Relaxed crystal structures

RhPd2 (R-3m), relaxed in r2SCAN:
{"group": "R-3m", "cell": {"a": 2.721, "c": 41.405}, "sites": [["Rh", "6c", 0, 0, 0.1414], ["Pd", "6c", 0, 0, 0.0311], ["Pd", "6c", 0, 0, 0.4203]]}

RhPd2 (P-3m1), relaxed in r2SCAN:
{"group": "P-3m1", "cell": {"a": 2.738, "c": 13.417}, "sites": [["Rh", "2d", "1/3", "2/3", 0.0783], ["Pd", "2c", 0, 0, 0.2443], ["Pd", "2d", "2/3", "1/3", 0.4146]]}

RhPd2 (Immm), relaxed in r2SCAN:
{"group": "Immm", "cell": {"a": 2.743, "b": 8.236, "c": 3.911}, "sites": [["Rh", "2a", 0, 0, 0], ["Pd", "4g", 0, 0.335, 0]]}

RhPd2 (P4/nmm), relaxed in r2SCAN:
{"group": "P4/nmm", "origin": 2, "cell": {"a": 2.727, "c": 11.706}, "sites": [["Rh", "2c", 0.25, 0.25, 0.0765], ["Pd", "2c", 0.25, 0.25, 0.7581], ["Pd", "2c", 0.25, 0.25, 0.4137]]}

RhPd2 (P4/nmm), relaxed in r2SCAN:
{"group": "P4/nmm", "origin": 2, "cell": {"a": 2.727, "c": 70.368}, "sites": [["Rh", "2c", 0.25, 0.25, 0.0134], ["Rh", "2c", 0.25, 0.25, 0.96], ["Rh", "2c", 0.25, 0.25, 0.0666], ["Rh", "2c", 0.25, 0.25, 0.9067], ["Rh", "2c", 0.25, 0.25, 0.12], ["Rh", "2c", 0.25, 0.25, 0.8539], ["Pd", "2c", 0.25, 0.25, 0.1738], ["Pd", "2c", 0.25, 0.25, 0.7977], ["Pd", "2c", 0.25, 0.25, 0.2308], ["Pd", "2c", 0.25, 0.25, 0.7409], ["Pd", "2c", 0.25, 0.25, 0.2874], ["Pd", "2c", 0.25, 0.25, 0.6842], ["Pd", "2c", 0.25, 0.25, 0.3441], ["Pd", "2c", 0.25, 0.25, 0.6275], ["Pd", "2c", 0.25, 0.25, 0.4008], ["Pd", "2c", 0.25, 0.25, 0.5708], ["Pd", "2c", 0.25, 0.25, 0.4575], ["Pd", "2c", 0.25, 0.25, 0.5142]]}

RhPd2 (P-3m1), relaxed in r2SCAN:
{"group": "P-3m1", "cell": {"a": 2.732, "c": 80.921}, "sites": [["Rh", "2d", "1/3", "2/3", 0.0134], ["Rh", "2c", 0, 0, 0.0403], ["Rh", "2d", "2/3", "1/3", 0.0672], ["Rh", "2d", "1/3", "2/3", 0.0941], ["Rh", "2c", 0, 0, 0.121], ["Rh", "2d", "2/3", "1/3", 0.1474], ["Pd", "2d", "1/3", "2/3", 0.1751], ["Pd", "2c", 0, 0, 0.2034], ["Pd", "2d", "2/3", "1/3", 0.2318], ["Pd", "2d", "1/3", "2/3", 0.26], ["Pd", "2c", 0, 0, 0.2883], ["Pd", "2d", "2/3", "1/3", 0.3165], ["Pd", "2d", "1/3", "2/3", 0.3447], ["Pd", "2c", 0, 0, 0.373], ["Pd", "2d", "2/3", "1/3", 0.4012], ["Pd", "2d", "1/3", "2/3", 0.4294], ["Pd", "2c", 0, 0, 0.4577], ["Pd", "2d", "2/3", "1/3", 0.4859]]}

RhPd2 (I4/mmm), relaxed in r2SCAN:
{"group": "I4/mmm", "cell": {"a": 2.726, "c": 82.134}, "sites": [["Rh", "2a", 0, 0, 0], ["Rh", "4e", 0, 0, 0.0457], ["Rh", "4e", 0, 0, 0.4319], ["Rh", "4e", 0, 0, 0.4772], ["Pd", "4e", 0, 0, 0.0918], ["Pd", "4e", 0, 0, 0.1407], ["Pd", "4e", 0, 0, 0.1892], ["Pd", "4e", 0, 0, 0.2379], ["Pd", "4e", 0, 0, 0.2865], ["Pd", "4e", 0, 0, 0.335], ["Pd", "4e", 0, 0, 0.3837]]}
